Relaxed point defects in VZrSi (P4/nmm)

Each is one defect in a periodic cell, named by the atoms that it adds and removes. Nearby atoms may have rearranged, and its site needn't be the most stable one. Unless it was free, the lattice is the bulk crystal's, which may come from another functional.

One Zr vacancy (Si32V32Zr31), relaxed in r2SCAN:
95
Lattice="7.3567 7.3567 0 7.3567 -7.3567 0 0 0 -14.4659" pbc="T T T"
V 4.602 -4.598 -14.456
V 2.759 -2.754 -14.456
V 6.437 -2.763 -14.456
V 10.115 -2.763 -14.456
V 4.594 -0.919 -14.456
V 8.276 -0.924 -14.461
V 11.959 -0.919 -14.456
V 6.433 0.92 -14.461
V 10.12 0.92 -14.461
V 4.594 2.759 -14.456
V 8.276 2.763 -14.461
V 6.437 4.602 -14.456
Si 0.92 0.92 -12.752
Si 4.598 -2.759 -12.692
Si 8.276 -2.768 -12.684
Si 4.589 0.92 -12.685
Si 8.276 0.92 -12.699
Si 11.963 0.92 -12.685
Si 4.598 4.598 -12.692
Si 8.276 4.607 -12.684
Zr 6.443 -4.604 -11.87
Zr 2.753 -0.914 -11.87
Zr 6.438 -0.919 -11.866
Zr 10.115 -0.919 -11.866
Zr 2.753 2.753 -11.87
Zr 6.438 2.758 -11.866
Zr 10.115 2.758 -11.866
Zr 6.443 6.443 -11.87
Zr 4.598 -2.759 -9.812
Zr 8.276 -2.751 -9.826
Zr 4.608 0.92 -9.826
Zr 8.276 0.92 -9.828
Zr 11.945 0.92 -9.826
Zr 4.598 4.598 -9.812
Zr 8.276 4.59 -9.826
Si 6.479 -4.642 -9.019
Si 2.717 -0.876 -9.019
Si 6.438 -0.92 -9.002
Si 10.115 -0.92 -9.002
Si 2.717 2.715 -9.019
Si 6.438 2.759 -9.002
Si 10.115 2.759 -9.002
Si 6.479 6.481 -9.019
V 4.603 -4.591 -7.238
V 8.276 -4.596 -7.234
V 2.766 -2.752 -7.238
V 6.43 -2.765 -7.238
V 10.123 -2.765 -7.238
V 4.593 -0.927 -7.238
V 8.276 -0.92 -7.236
V 11.959 -0.927 -7.238
V 2.762 0.92 -7.233
V 6.438 0.92 -7.236
V 10.115 0.92 -7.236
V 13.791 0.92 -7.233
V 4.593 2.766 -7.238
V 8.276 2.759 -7.236
V 6.43 4.604 -7.238
V 8.276 6.435 -7.234
Si 4.598 -2.759 -5.463
Si 8.276 -2.758 -5.466
Si 0.92 0.92 -5.48
Si 4.6 0.92 -5.465
Si 8.276 0.92 -5.464
Si 11.952 0.92 -5.465
Si 4.598 4.598 -5.463
Si 8.276 4.597 -5.466
Zr 6.438 -4.599 -4.648
Zr 2.758 -0.918 -4.648
Zr 6.436 -0.921 -4.637
Zr 10.116 -0.921 -4.637
Zr 2.758 2.758 -4.648
Zr 6.436 2.76 -4.637
Zr 10.116 2.76 -4.637
Zr 6.438 6.438 -4.648
Zr 4.598 -2.759 -2.603
Zr 8.276 -2.758 -2.597
Zr 0.92 0.92 -2.606
Zr 4.599 0.92 -2.597
Zr 8.276 0.92 -2.596
Zr 11.954 0.92 -2.597
Zr 4.598 4.598 -2.603
Zr 8.276 4.597 -2.597
Si 6.437 -4.597 -1.772
Si 2.759 -0.92 -1.772
Si 6.434 -0.922 -1.761
Si 10.118 -0.922 -1.761
Si 2.759 2.759 -1.772
Si 6.434 2.761 -1.761
Si 10.118 2.761 -1.761
Si 6.437 6.437 -1.772
V 8.276 -4.588 -0.012
V 2.768 0.92 -0.012
V 13.784 0.92 -0.012
V 8.276 6.427 -0.012

One V vacancy (Si32V31Zr32, net moment 1 μB), relaxed in r2SCAN:
95
Lattice="7.3567 7.3567 0 7.3567 -7.3567 0 0 0 -14.4659" pbc="T T T"
V 6.46 0.92 -14.463
V 13.771 0.92 -14.463
Si 8.263 -6.437 -12.721
Si 4.6 -2.757 -12.701
Si 8.275 -2.76 -12.701
Si 4.611 0.92 -12.721
Si 8.285 0.92 -12.688
Si 11.946 0.92 -12.688
Si 4.6 4.597 -12.701
Si 8.275 4.599 -12.701
Zr 6.434 -4.602 -11.866
Zr 2.759 -0.917 -11.891
Zr 6.441 -0.915 -11.866
Zr 10.115 -0.924 -11.864
Zr 13.79 -0.915 -11.866
Zr 2.759 2.756 -11.891
Zr 6.441 2.754 -11.866
Zr 10.115 2.763 -11.864
Zr 8.275 -6.437 -9.842
Zr 4.598 -2.758 -9.835
Zr 8.277 -2.76 -9.835
Zr 4.6 0.92 -9.842
Zr 8.279 0.92 -9.825
Zr 11.952 0.92 -9.825
Zr 4.598 4.597 -9.835
Zr 8.277 4.599 -9.835
Si 6.438 -4.598 -9
Si 2.759 -0.918 -9.009
Si 6.436 -0.919 -9
Si 10.115 -0.921 -8.997
Si 2.759 2.758 -9.009
Si 6.436 2.758 -9
Si 10.115 2.76 -8.997
Si 6.438 6.437 -9
V 6.44 -6.437 -7.231
V 4.6 -4.596 -7.233
V 8.28 -4.602 -7.233
V 2.759 -2.756 -7.235
V 6.437 -2.759 -7.233
V 10.115 -2.761 -7.235
V 0.924 -0.916 -7.233
V 4.594 -0.916 -7.233
V 8.274 -0.922 -7.233
V 11.957 -0.922 -7.233
V 2.759 0.92 -7.233
V 6.435 0.92 -7.231
V 10.115 0.92 -7.233
V 4.594 2.755 -7.233
V 8.274 2.761 -7.233
V 6.437 4.598 -7.233
Si 4.598 -2.758 -5.466
Si 8.277 -2.76 -5.466
Si 0.921 0.92 -5.457
Si 4.597 0.92 -5.457
Si 8.275 0.92 -5.469
Si 11.956 0.92 -5.469
Si 4.598 4.597 -5.466
Si 8.277 4.599 -5.466
Zr 6.438 -4.598 -4.631
Zr 10.115 -4.596 -4.624
Zr 2.759 -0.921 -4.624
Zr 6.436 -0.919 -4.631
Zr 10.115 -0.917 -4.641
Zr 6.436 2.758 -4.631
Zr 10.115 2.756 -4.641
Zr 6.438 6.438 -4.631
Zr 4.594 -2.762 -2.6
Zr 8.281 -2.755 -2.6
Zr 11.95 -2.755 -2.6
Zr 0.922 0.92 -2.575
Zr 4.596 0.92 -2.575
Zr 8.272 0.92 -2.602
Zr 11.959 0.92 -2.602
Zr 8.281 4.595 -2.6
Si 6.438 -4.596 -1.765
Si 6.436 -0.921 -1.765
Si 10.115 -0.91 -1.778
Si 10.115 2.75 -1.778
Si 6.436 2.761 -1.765
Si 6.438 6.435 -1.765
Si 10.115 -4.585 -1.745
Si 2.759 -0.933 -1.745
V 8.288 -4.61 0
V 6.437 -2.759 0
V 10.115 -2.736 -0.002
V 0.931 -0.908 0
V 4.586 -0.908 0
V 8.284 -0.912 0
V 11.947 -0.912 0
V 10.115 0.92 0
V 4.586 2.747 0
V 8.284 2.752 0
V 11.947 2.752 0
V 6.437 4.598 0
V 10.115 4.575 -0.002

One Si vacancy (Si31V32Zr32), relaxed in r2SCAN:
95
Lattice="7.3567 7.3567 0 7.3567 -7.3567 0 0 0 -14.4659" pbc="T T T"
V 6.439 -6.437 -14.456
V 4.602 -4.602 -14.464
V 8.276 -4.6 -14.456
V 2.754 -2.754 -14.464
V 6.442 -2.763 -14.464
V 10.111 -2.763 -14.464
V 0.92 -0.917 -14.456
V 4.594 -0.915 -14.464
V 11.959 -0.915 -14.464
V 2.757 0.92 -14.456
V 4.594 2.755 -14.464
V 6.442 4.603 -14.464
Si 4.598 -2.759 -12.687
Si 8.276 -2.771 -12.685
Si 4.587 0.92 -12.685
Si 8.276 0.92 -12.699
Si 11.966 0.92 -12.685
Si 4.598 4.598 -12.687
Si 8.276 4.61 -12.685
Zr 6.438 -4.6 -11.879
Zr 2.758 -0.918 -11.879
Zr 6.439 -0.919 -11.865
Zr 10.114 -0.919 -11.865
Zr 2.758 2.757 -11.879
Zr 6.439 2.758 -11.865
Zr 10.114 2.758 -11.865
Zr 6.438 6.439 -11.879
Zr 4.598 -2.759 -9.831
Zr 8.276 -2.766 -9.838
Zr 0.92 0.92 -9.812
Zr 4.591 0.92 -9.838
Zr 8.276 0.92 -9.832
Zr 11.961 0.92 -9.838
Zr 4.598 4.598 -9.831
Zr 8.276 4.605 -9.838
Si 6.437 -4.598 -9.004
Si 2.759 -0.92 -9.004
Si 6.437 -0.92 -8.998
Si 10.115 -0.92 -8.998
Si 2.759 2.759 -9.004
Si 6.437 2.759 -8.998
Si 10.115 2.759 -8.998
Si 6.437 6.437 -9.004
V 6.441 -6.437 -7.237
V 4.601 -4.598 -7.235
V 8.276 -4.602 -7.237
V 2.758 -2.756 -7.235
V 6.437 -2.762 -7.235
V 10.115 -2.762 -7.235
V 0.92 -0.916 -7.237
V 4.595 -0.919 -7.235
V 8.276 -0.92 -7.232
V 11.958 -0.919 -7.235
V 2.755 0.92 -7.237
V 6.436 0.92 -7.232
V 10.116 0.92 -7.232
V 4.595 2.758 -7.235
V 8.276 2.76 -7.232
V 6.437 4.601 -7.235
Si 4.598 -2.759 -5.468
Si 8.276 -2.759 -5.469
Si 0.92 0.92 -5.462
Si 4.598 0.92 -5.469
Si 8.276 0.92 -5.467
Si 11.955 0.92 -5.469
Si 4.598 4.598 -5.468
Si 8.276 4.598 -5.469
Zr 6.437 -4.598 -4.634
Zr 2.758 -0.919 -4.634
Zr 6.437 -0.919 -4.637
Zr 10.115 -0.919 -4.637
Zr 2.758 2.758 -4.634
Zr 6.437 2.758 -4.637
Zr 10.115 2.758 -4.637
Zr 6.437 6.437 -4.634
Zr 4.598 -2.759 -2.596
Zr 8.276 -2.755 -2.6
Zr 0.92 0.92 -2.587
Zr 4.602 0.92 -2.6
Zr 8.276 0.92 -2.598
Zr 11.951 0.92 -2.6
Zr 4.598 4.598 -2.596
Zr 8.276 4.594 -2.6
Si 6.441 -4.602 -1.768
Si 2.755 -0.916 -1.768
Si 6.436 -0.921 -1.768
Si 10.117 -0.921 -1.768
Si 2.755 2.755 -1.768
Si 6.436 2.76 -1.768
Si 10.117 2.76 -1.768
Si 6.441 6.441 -1.768
V 8.276 -0.92 0
V 6.437 0.92 0
V 10.116 0.92 0
V 8.276 2.759 0
